Relaxed surfaces of TaW4C5 (Amm2)

Miller indices refer to the conventional cell with roughly a = 2.8 Å, b = 14.7 Å, c = 5.1 Å. A slab's termination, or an adsorbate's site, needn't be the most stable one. Unless it was free, the lattice is the bulk crystal's, which may come from another functional.

A (010) slab (10 C, 2 Ta and 8 W atoms), relaxed in r2SCAN with the first 8 atoms held:
20
Lattice="2.8421 0 0 0 5.0875 0 0 0 28.0991" pbc="T T F"
W 0 2.554 11.844
C 1.421 0.857 11.854
C 1.421 3.406 13.284
W 0 5.083 13.31
C 1.421 0.806 14.789
Ta 0 2.538 14.789
C 1.421 3.406 16.294
W 0 5.083 16.268
Ta 0 4.962 7.519
C 1.421 3.468 7.66
C 1.421 0.873 8.902
W 0 2.565 8.945
W 0 0.016 10.393
C 1.421 3.406 10.398
C 1.421 0.866 17.718
W 0 2.568 17.728
W 0 0.031 19.187
C 1.421 3.442 19.205
C 1.421 1.012 20.461
W 0 2.467 20.519

A (031) slab (15 C, 3 Ta and 12 W atoms), relaxed in r2SCAN with the first 12 atoms held:
30
Lattice="2.8421 0 0 0 10.5876 0 0 0 25.234" pbc="T T F"
Ta 0 10.583 10.731
C 1.421 4.485 10.977
W 0 2.855 11.429
C 1.421 7.337 11.681
W 0 5.715 12.146
C 1.421 10.166 12.418
W 0 8.554 12.864
C 1.421 2.414 13.057
W 0 0.805 13.561
C 1.421 5.332 13.775
Ta 0 3.663 14.258
C 1.421 8.152 14.503
C 1.421 0.762 7.69
W 0 9.951 7.968
C 1.421 3.634 8.376
W 0 2.112 8.629
C 1.421 6.459 9.096
W 0 4.895 9.336
C 1.421 9.319 9.489
W 0 7.701 10.016
C 1.421 1.67 10.268
W 0 6.532 14.947
C 1.421 0.382 15.207
W 0 9.352 15.708
W 0 1.669 16.185
C 1.421 3.174 16.385
C 1.421 6.122 16.566
W 0 4.555 16.983
C 1.421 8.801 17.185
Ta 0 7.399 17.717

A (011) slab (15 C, 3 Ta and 12 W atoms), relaxed in r2SCAN with the first 10 atoms held:
30
Lattice="2.8421 0 0 0 7.7673 0 0 0 28.7143" pbc="T T F"
W 0 2.229 12.257
C 1.421 3.887 12.594
W 0 7.201 13.226
C 1.421 1.097 13.507
W 0 4.452 14.194
C 1.421 6.108 14.517
Ta 0 1.664 15.144
C 1.421 3.371 15.472
W 0 6.654 16.123
C 1.421 0.527 16.457
W 0 0.656 7.566
C 1.421 2.058 7.927
C 1.421 7.097 8.453
W 0 5.581 8.618
W 0 2.782 9.359
C 1.421 4.425 9.739
Ta 0 7.759 10.336
C 1.421 1.698 10.657
W 0 4.981 11.334
C 1.421 6.641 11.649
W 0 3.89 17.068
C 1.421 5.542 17.385
W 0 1.091 18.032
C 1.421 2.773 18.346
W 0 6.075 18.994
C 1.421 7.751 19.318
Ta 0 3.349 20.013
C 1.421 4.971 20.025
W 0 0.645 20.83
C 1.421 2.037 21.061

A (071) slab (30 C, 6 Ta and 24 W atoms), relaxed in r2SCAN with the first 24 atoms held:
60
Lattice="2.8421 0 0 0 19.2594 0 0 0 26.7944" pbc="T T F"
W 0 15.242 11.21
C 1.421 7.8 11.327
W 0 12.318 11.59
C 1.421 4.928 11.771
Ta 0 9.402 11.987
C 1.421 2.025 12.122
W 0 6.487 12.386
C 1.421 18.373 12.51
W 0 3.591 12.777
C 1.421 15.482 12.866
W 0 0.686 13.148
C 1.421 12.504 13.266
W 0 17.022 13.528
C 1.421 9.631 13.71
Ta 0 14.106 13.926
C 1.421 6.729 14.06
W 0 11.191 14.324
C 1.421 3.818 14.449
W 0 8.294 14.716
C 1.421 0.926 14.804
W 0 5.39 15.087
C 1.421 17.208 15.205
W 0 2.466 15.467
C 1.421 14.335 15.648
C 1.421 17.674 7.68
C 1.421 14.799 8.098
Ta 0 19.083 8.135
C 1.421 11.92 8.47
W 0 16.309 8.511
C 1.421 9.032 8.919
W 0 13.451 8.884
C 1.421 6.136 9.228
W 0 10.576 9.244
W 0 7.606 9.629
C 1.421 3.101 9.659
C 1.421 0.223 9.796
Ta 0 4.69 9.989
C 1.421 16.574 10.198
W 0 1.811 10.452
C 1.421 13.675 10.581
W 0 18.147 10.839
C 1.421 10.788 10.948
Ta 0 18.812 15.875
C 1.421 11.433 16
W 0 15.883 16.251
C 1.421 8.509 16.438
C 1.421 5.627 16.734
W 0 13.01 16.654
C 1.421 2.721 17.12
W 0 10.099 17.064
W 0 7.125 17.321
Ta 0 4.293 17.818
C 1.421 16.075 17.928
C 1.421 19.119 18.042
W 0 1.393 18.065
C 1.421 13.303 18.332
W 0 17.635 18.434
C 1.421 10.572 18.605
W 0 14.799 18.932
W 0 11.896 19.201

A (021) slab (25 C, 5 Ta and 20 W atoms), relaxed in r2SCAN with the first 18 atoms held:
50
Lattice="2.8421 0 0 0 17.8598 0 0 0 25.0625" pbc="T T F"
C 1.421 3.837 10.821
W 0 2.168 10.941
C 1.421 16.69 11.197
Ta 0 14.958 11.341
C 1.421 11.588 11.631
W 0 9.906 11.767
C 1.421 6.49 12.008
W 0 4.813 12.184
C 1.421 1.451 12.468
W 0 17.623 12.59
C 1.421 14.216 12.912
W 0 12.547 13.031
C 1.421 9.209 13.288
Ta 0 7.477 13.431
C 1.421 4.107 13.722
W 0 2.426 13.857
C 1.421 16.87 14.098
W 0 15.192 14.275
W 0 7.209 7.697
C 1.421 8.642 7.661
C 1.421 3.394 8.042
W 0 1.974 8.113
W 0 14.847 8.496
C 1.421 16.292 8.474
W 0 9.705 8.889
C 1.421 11.255 8.933
C 1.421 6.296 9.056
Ta 0 4.558 9.23
C 1.421 1.179 9.553
W 0 17.374 9.676
C 1.421 13.963 9.872
W 0 12.286 10.087
C 1.421 8.931 10.402
W 0 7.234 10.505
C 1.421 11.823 14.537
W 0 10.147 14.662
W 0 5.08 15.116
C 1.421 6.761 15.059
C 1.421 1.723 15.434
Ta 0 17.84 15.553
C 1.421 14.431 15.816
W 0 12.753 15.944
C 1.421 9.388 16.166
W 0 7.788 16.294
C 1.421 4.232 16.468
W 0 2.811 16.648
C 1.421 16.882 16.914
W 0 15.476 17.092
C 1.421 11.94 17.311
Ta 0 10.441 17.532
